Relaxed structures: P63/mmc NiSb(10-11) on P4/nmm AgLaOS(102)

2 cells of NiSb(10-11) on 1 of AgLaOS(102), with [1-210] along [010]; the film is strained by +3.5% and −1.1% in the plane and −0.8% along its normal. The learned potential PET-MAD placed the film on the substrate, for up to three pairs of terminations. DFT then relaxed up to 6 Å on each side of the interface, with the rest of the substrate held and the rest of the film rigid, and the same atoms of each slab alone.

The interface (12 Ag, 12 La, 20 Ni, 12 O, 12 S and 20 Sb atoms), relaxed in r2SCAN+rVV10:
88
Lattice="4.0521 0 0 0 12.118 0 0 0 44.8" pbc="T T F"
O 0.002 4.626 7.208
S 0.002 1.232 7.472
Ag 0.003 10.714 7.503
La 2.024 3.716 7.942
La 0 6.855 7.941
S 2.029 9.266 8.064
Ag 2.027 0.139 8.655
O 2.026 5.942 8.692
Ag 4.051 1.325 10.163
O 0.001 7.306 10.197
S 0.005 3.929 10.505
La 4.05 9.608 10.835
La 2.025 6.397 11.043
S 2.028 12.057 11.317
Ag 2.025 2.601 11.679
O 2.026 8.682 11.651
Ag 0 3.988 13.161
O 0 10.047 13.161
S 0 6.635 13.505
La 0 0.2 13.844
La 2.026 9.132 13.984
S 2.026 2.696 14.323
Ag 2.026 5.343 14.667
O 2.026 11.402 14.667
O 0 0.639 16.174
Ag 0 6.698 16.174
S 0 9.345 16.518
La 0 2.909 16.856
La 2.026 11.842 16.997
S 2.026 5.406 17.336
O 2.026 1.994 17.68
Ag 2.026 8.053 17.68
O 0.001 3.338 19.213
Ag 0 9.457 19.174
S 0 12.079 19.549
La 0.001 5.607 19.848
La 2.027 2.44 20.04
S 2.027 8.084 20.274
Ag 2.026 10.876 20.614
O 2.027 4.714 20.704
O 0.002 6.098 22.194
Ag 0.003 0.113 22.462
S 0.002 2.711 22.683
La 0.002 8.384 22.662
La 2.028 5.223 23.03
S 2.029 10.685 23.158
O 2.028 7.617 23.614
Ag 2.029 1.35 24.029
Ni 0.003 3.1 24.912
Ni 2.029 9.222 24.879
Sb 0.003 5.468 26.017
Sb 2.029 11.449 26.159
Ni 0.004 1.006 26.32
Ni 2.029 7.143 26.333
Sb 2.029 2.764 26.448
Sb 0.003 8.748 26.405
Ni 2.029 5.021 27.661
Ni 0.004 11.038 27.719
Sb 0.004 1.226 28.861
Sb 2.03 7.283 28.874
Ni 2.029 2.887 29.044
Ni 0.003 8.92 29.03
Sb 0.003 4.548 29.237
Sb 2.029 10.587 29.263
Ni 2.03 0.771 30.453
Ni 0.004 6.83 30.453
Sb 2.029 3.074 31.641
Sb 0.003 9.133 31.641
Ni 0.004 4.728 31.854
Ni 2.029 10.787 31.854
Sb 0.003 0.324 32.066
Sb 2.029 6.383 32.066
Ni 0.004 2.632 33.226
Ni 2.03 8.691 33.226
Sb 0.001 4.917 34.485
Sb 2.027 10.976 34.485
Ni 0.002 0.54 34.652
Ni 2.028 6.599 34.652
Sb 2.029 2.172 34.808
Sb 0.003 8.231 34.808
Ni 2.027 4.504 36.043
Ni 0.001 10.563 36.043
Ni 2.028 2.315 37.248
Ni 0.002 8.374 37.248
Sb 0.001 0.788 37.271
Sb 2.027 6.847 37.271
Sb 0.001 3.905 37.66
Sb 2.027 9.964 37.66

The strained slab of P63/mmc NiSb(10-11) alone (20 Ni and 20 Sb atoms), relaxed in r2SCAN+rVV10:
40
Lattice="4.0521 0 0 0 12.118 0 0 0 25.6" pbc="T T F"
Ni 0.008 3.278 6.59
Ni 2.034 9.337 6.59
Sb 0.008 5.591 7.324
Sb 2.034 11.65 7.324
Ni 0.008 1.068 7.753
Sb 2.034 2.671 7.77
Ni 2.034 7.127 7.753
Sb 0.008 8.73 7.77
Ni 2.034 5.005 9.018
Ni 0.008 11.064 9.018
Sb 0.009 1.221 10.249
Sb 2.035 7.28 10.249
Ni 2.035 2.88 10.371
Ni 0.009 8.939 10.371
Sb 0.009 4.553 10.561
Sb 2.035 10.612 10.561
Ni 2.036 0.781 11.794
Ni 0.01 6.84 11.794
Sb 2.035 3.085 12.981
Sb 0.009 9.144 12.981
Ni 0.01 4.739 13.194
Ni 2.036 10.798 13.194
Sb 0.009 0.335 13.407
Sb 2.035 6.394 13.407
Ni 0.011 2.643 14.567
Ni 2.037 8.702 14.567
Sb 0.007 4.927 15.826
Sb 2.033 10.986 15.826
Ni 0.008 0.551 15.992
Ni 2.034 6.61 15.992
Sb 2.035 2.183 16.148
Sb 0.009 8.242 16.148
Ni 2.033 4.515 17.383
Ni 0.007 10.574 17.383
Sb 0.007 0.799 18.612
Ni 2.034 2.326 18.588
Sb 2.033 6.858 18.612
Ni 0.008 8.385 18.588
Sb 0.007 3.915 19
Sb 2.033 9.974 19

The interface (12 Ag, 12 La, 20 Ni, 12 O, 12 S and 20 Sb atoms), relaxed in r2SCAN+rVV10:
88
Lattice="4.0521 0 0 0 12.118 0 0 0 44.8" pbc="T T F"
O 0.002 4.626 6.929
S 0.002 1.232 7.193
Ag 0.003 10.714 7.224
La 2.024 3.716 7.662
La 0 6.855 7.662
S 2.029 9.266 7.785
Ag 2.027 0.139 8.376
O 2.026 5.942 8.413
Ag 4.051 1.325 9.884
O 0.001 7.306 9.918
S 0.005 3.929 10.226
La 4.05 9.608 10.556
La 2.025 6.397 10.764
S 2.028 12.057 11.038
Ag 2.025 2.601 11.4
O 2.026 8.682 11.372
Ag 0 3.988 12.882
O 0 10.047 12.882
S 0 6.635 13.226
La 0 0.2 13.565
La 2.026 9.132 13.706
S 2.026 2.696 14.044
Ag 2.026 5.343 14.388
O 2.026 11.402 14.388
O 0 0.639 15.895
Ag 0 6.698 15.895
S 0 9.345 16.239
La 0 2.909 16.577
La 2.026 11.842 16.718
S 2.026 5.406 17.057
O 2.026 1.994 17.401
Ag 2.026 8.053 17.401
O 4.052 3.369 18.891
Ag 0 9.379 18.971
S 4.052 12.04 19.189
La 4.051 5.615 19.567
La 2.025 2.403 19.723
S 2.025 8.079 20.128
Ag 2.026 10.926 20.309
O 2.025 4.705 20.41
O 4.05 6.066 21.973
S 4.051 2.578 22.176
Ag 4.049 0.058 22.25
La 2.024 5.031 22.691
La 4.05 8.286 22.659
S 2.023 10.655 22.828
O 2.024 7.329 23.609
Ag 2.024 1.68 23.726
Sb 4.049 4.64 25.556
Sb 2.022 10.682 25.585
Sb 2.023 7.631 25.737
Sb 4.049 1.535 25.922
Ni 2.023 3.096 25.962
Ni 4.049 9.131 25.968
Ni 2.023 5.409 27.047
Ni 4.048 11.35 27.182
Sb 2.022 3.049 28.429
Sb 4.048 9.054 28.451
Ni 4.048 1.365 28.563
Ni 2.022 7.388 28.649
Sb 4.048 5.757 28.69
Sb 2.022 11.81 28.758
Ni 4.048 3.505 29.989
Ni 2.022 9.53 30.017
Sb 4.048 1.185 31.171
Sb 2.022 7.244 31.171
Ni 4.048 5.59 31.384
Ni 2.022 11.649 31.384
Sb 2.022 3.935 31.596
Sb 4.048 9.994 31.596
Ni 2.023 1.632 32.784
Ni 4.049 7.691 32.784
Sb 4.046 5.399 33.994
Sb 2.02 11.458 33.994
Ni 2.023 3.736 34.186
Ni 4.049 9.795 34.186
Sb 4.048 2.078 34.332
Sb 2.022 8.137 34.332
Ni 2.018 5.839 35.551
Ni 4.044 11.898 35.551
Ni 4.05 1.889 36.839
Sb 2.023 3.504 36.782
Ni 2.024 7.948 36.839
Sb 4.049 9.563 36.782
Sb 2.023 0.349 37.239
Sb 4.049 6.408 37.239
Ni 4.049 4.109 37.982
Ni 2.023 10.168 37.982

The strained slab of P63/mmc NiSb(10-11) alone (20 Ni and 20 Sb atoms), relaxed in r2SCAN+rVV10:
40
Lattice="4.0521 0 0 0 12.118 0 0 0 25.6" pbc="T T F"
Sb 4.045 4.644 6.572
Sb 2.019 10.703 6.572
Sb 4.045 1.555 6.979
Ni 2.019 3.078 7.015
Sb 2.019 7.614 6.979
Ni 4.045 9.137 7.015
Ni 2.02 5.304 8.17
Ni 4.046 11.363 8.17
Sb 2.02 3.006 9.464
Sb 4.046 9.065 9.464
Ni 4.046 1.356 9.602
Ni 2.02 7.415 9.602
Sb 4.046 5.733 9.74
Sb 2.02 11.792 9.74
Ni 4.046 3.473 11.04
Ni 2.02 9.532 11.04
Sb 4.046 1.16 12.192
Sb 2.02 7.219 12.192
Ni 4.047 5.565 12.405
Ni 2.021 11.624 12.405
Sb 2.02 3.91 12.617
Sb 4.046 9.969 12.617
Ni 2.022 1.607 13.806
Ni 4.048 7.666 13.806
Sb 4.045 5.374 15.015
Sb 2.019 11.433 15.015
Ni 2.022 3.711 15.207
Ni 4.048 9.77 15.207
Sb 4.047 2.053 15.353
Sb 2.021 8.112 15.353
Ni 2.017 5.814 16.573
Ni 4.043 11.873 16.573
Sb 2.022 3.479 17.803
Sb 4.048 9.538 17.803
Ni 4.049 1.863 17.861
Ni 2.023 7.922 17.861
Sb 2.021 0.324 18.261
Sb 4.047 6.383 18.261
Ni 4.048 4.084 19.003
Ni 2.022 10.143 19.003
